Relaxed structures: Pm-3m YMg(100) on P63mc GaN(11-20)

2 cells of YMg(100) on 1 of GaN(11-20), with [01-1] along [0001]; the film is strained by +2.5% and −3.6% in the plane and +1.2% along its normal. The learned potential PET-MAD placed the film on the substrate, for up to three pairs of terminations. DFT then relaxed up to 6 Å on each side of the interface, with the rest of the substrate held and the rest of the film rigid, and the same atoms of each slab alone.

The interface (24 Ga, 8 Mg, 24 N and 8 Y atoms), relaxed in r2SCAN+rVV10:
64
Lattice="5.1828 0 0 0 5.512 0 0 0 46.08" pbc="T T F"
N 3.25 0.934 6.569
N 0.658 4.575 6.57
Ga 5.057 0.725 6.797
Ga 2.465 4.783 6.795
Ga 2.592 1.857 8.118
Ga 5.181 3.653 8.117
N 0.642 1.835 8.156
N 3.233 3.675 8.156
N 3.223 0.927 9.745
N 0.632 4.583 9.745
Ga 5.177 0.911 9.773
Ga 2.586 4.6 9.773
N 0.639 1.837 11.34
Ga 2.591 1.837 11.34
Ga 0 3.675 11.34
N 3.23 3.675 11.34
Ga 0 0.919 12.931
N 3.23 0.919 12.931
N 0.639 4.593 12.931
Ga 2.591 4.593 12.931
N 0.639 1.837 14.522
Ga 2.591 1.837 14.522
Ga 0 3.675 14.522
N 3.23 3.675 14.522
Ga 0 0.919 16.114
N 3.23 0.919 16.114
N 0.639 4.593 16.114
Ga 2.591 4.593 16.114
N 0.639 1.837 17.705
Ga 2.591 1.837 17.705
Ga 0 3.675 17.705
N 3.23 3.675 17.705
N 3.229 0.917 19.297
Ga 5.179 0.918 19.287
N 0.637 4.596 19.297
Ga 2.588 4.594 19.286
N 0.639 1.845 20.866
Ga 2.587 1.837 20.886
N 3.23 3.667 20.866
Ga 5.178 3.676 20.886
Ga 0.004 0.94 22.454
N 3.238 0.895 22.472
N 0.647 4.618 22.472
Ga 2.595 4.573 22.453
N 0.662 1.891 23.991
N 3.253 3.622 23.992
Ga 2.629 1.74 24.117
Ga 0.037 3.774 24.116
Y 0.208 1.315 26.014
Y 2.799 4.201 26.014
Mg 2.774 1.455 27.959
Mg 0.183 4.062 27.959
Y 0.18 1.348 29.817
Y 2.771 4.168 29.817
Mg 2.769 1.38 31.742
Mg 0.178 4.136 31.742
Y 0.178 1.38 33.665
Y 2.769 4.136 33.665
Mg 2.771 1.381 35.56
Mg 0.18 4.137 35.56
Y 0.178 1.379 37.494
Y 2.769 4.135 37.494
Mg 2.771 1.378 39.459
Mg 0.18 4.134 39.459

The strained slab of Pm-3m YMg(100) alone (8 Mg and 8 Y atoms), relaxed in r2SCAN+rVV10:
16
Lattice="5.1828 0 0 0 5.512 0 0 0 26.88" pbc="T T F"
Y 0.183 1.386 6.76
Y 2.774 4.141 6.76
Mg 2.774 1.385 8.59
Mg 0.183 4.142 8.59
Y 0.183 1.386 10.483
Y 2.774 4.141 10.483
Mg 2.774 1.385 12.422
Mg 0.183 4.141 12.422
Y 0.183 1.385 14.345
Y 2.774 4.141 14.345
Mg 2.776 1.386 16.24
Mg 0.184 4.142 16.24
Y 0.183 1.383 18.174
Y 2.774 4.139 18.174
Mg 2.776 1.383 20.139
Mg 0.184 4.139 20.139

The interface (24 Ga, 8 Mg, 24 N and 8 Y atoms), relaxed in r2SCAN+rVV10:
64
Lattice="5.1828 0 0 0 5.512 0 0 0 46.08" pbc="T T F"
N 3.25 0.934 6.78
N 0.658 4.575 6.781
Ga 5.057 0.725 7.008
Ga 2.465 4.783 7.006
Ga 2.592 1.857 8.329
Ga 5.181 3.653 8.328
N 0.642 1.835 8.367
N 3.233 3.675 8.367
N 3.223 0.927 9.957
Ga 5.177 0.911 9.984
N 0.632 4.583 9.956
Ga 2.586 4.6 9.984
N 0.639 1.837 11.551
Ga 2.591 1.837 11.551
Ga 0 3.675 11.551
N 3.23 3.675 11.551
Ga 0 0.919 13.142
N 3.23 0.919 13.142
N 0.639 4.593 13.142
Ga 2.591 4.593 13.142
N 0.639 1.837 14.734
Ga 2.591 1.837 14.734
Ga 0 3.675 14.734
N 3.23 3.675 14.734
Ga 0 0.919 16.325
N 3.23 0.919 16.325
N 0.639 4.593 16.325
Ga 2.591 4.593 16.325
N 0.639 1.837 17.916
Ga 2.591 1.837 17.916
Ga 0 3.675 17.916
N 3.23 3.675 17.916
N 3.229 0.915 19.506
Ga 5.179 0.92 19.499
N 0.637 4.598 19.506
Ga 2.588 4.593 19.498
N 0.64 1.85 21.072
Ga 2.589 1.832 21.099
N 3.232 3.663 21.072
Ga 5.18 3.681 21.099
Ga 0.003 0.945 22.661
N 3.236 0.89 22.69
N 0.645 4.624 22.69
Ga 2.595 4.569 22.661
N 0.662 1.904 24.197
N 3.254 3.611 24.198
Ga 2.582 1.807 24.298
Ga 5.173 3.708 24.298
Mg 5.156 0.973 25.818
Mg 2.565 4.544 25.818
Y 2.646 1.402 27.958
Y 0.055 4.117 27.958
Mg 0.056 1.36 29.825
Mg 2.647 4.16 29.825
Y 2.656 1.382 31.699
Y 0.065 4.138 31.699
Mg 0.065 1.382 33.623
Mg 2.656 4.138 33.623
Y 2.654 1.383 35.536
Y 0.062 4.139 35.536
Mg 0.066 1.384 37.451
Mg 2.657 4.141 37.451
Y 2.656 1.382 39.303
Y 0.065 4.138 39.303

The strained slab of Pm-3m YMg(100) alone (8 Mg and 8 Y atoms), relaxed in r2SCAN+rVV10:
16
Lattice="5.1828 0 0 0 5.512 0 0 0 26.88" pbc="T T F"
Mg 0.056 1.379 6.697
Mg 2.645 4.15 6.697
Y 2.646 1.388 8.709
Y 0.054 4.14 8.709
Mg 0.054 1.383 10.637
Mg 2.645 4.145 10.637
Y 2.645 1.386 12.533
Y 0.053 4.142 12.533
Mg 0.053 1.386 14.456
Mg 2.645 4.142 14.456
Y 2.643 1.387 16.369
Y 0.051 4.143 16.369
Mg 0.054 1.389 18.284
Mg 2.646 4.145 18.284
Y 2.645 1.386 20.136
Y 0.054 4.142 20.136
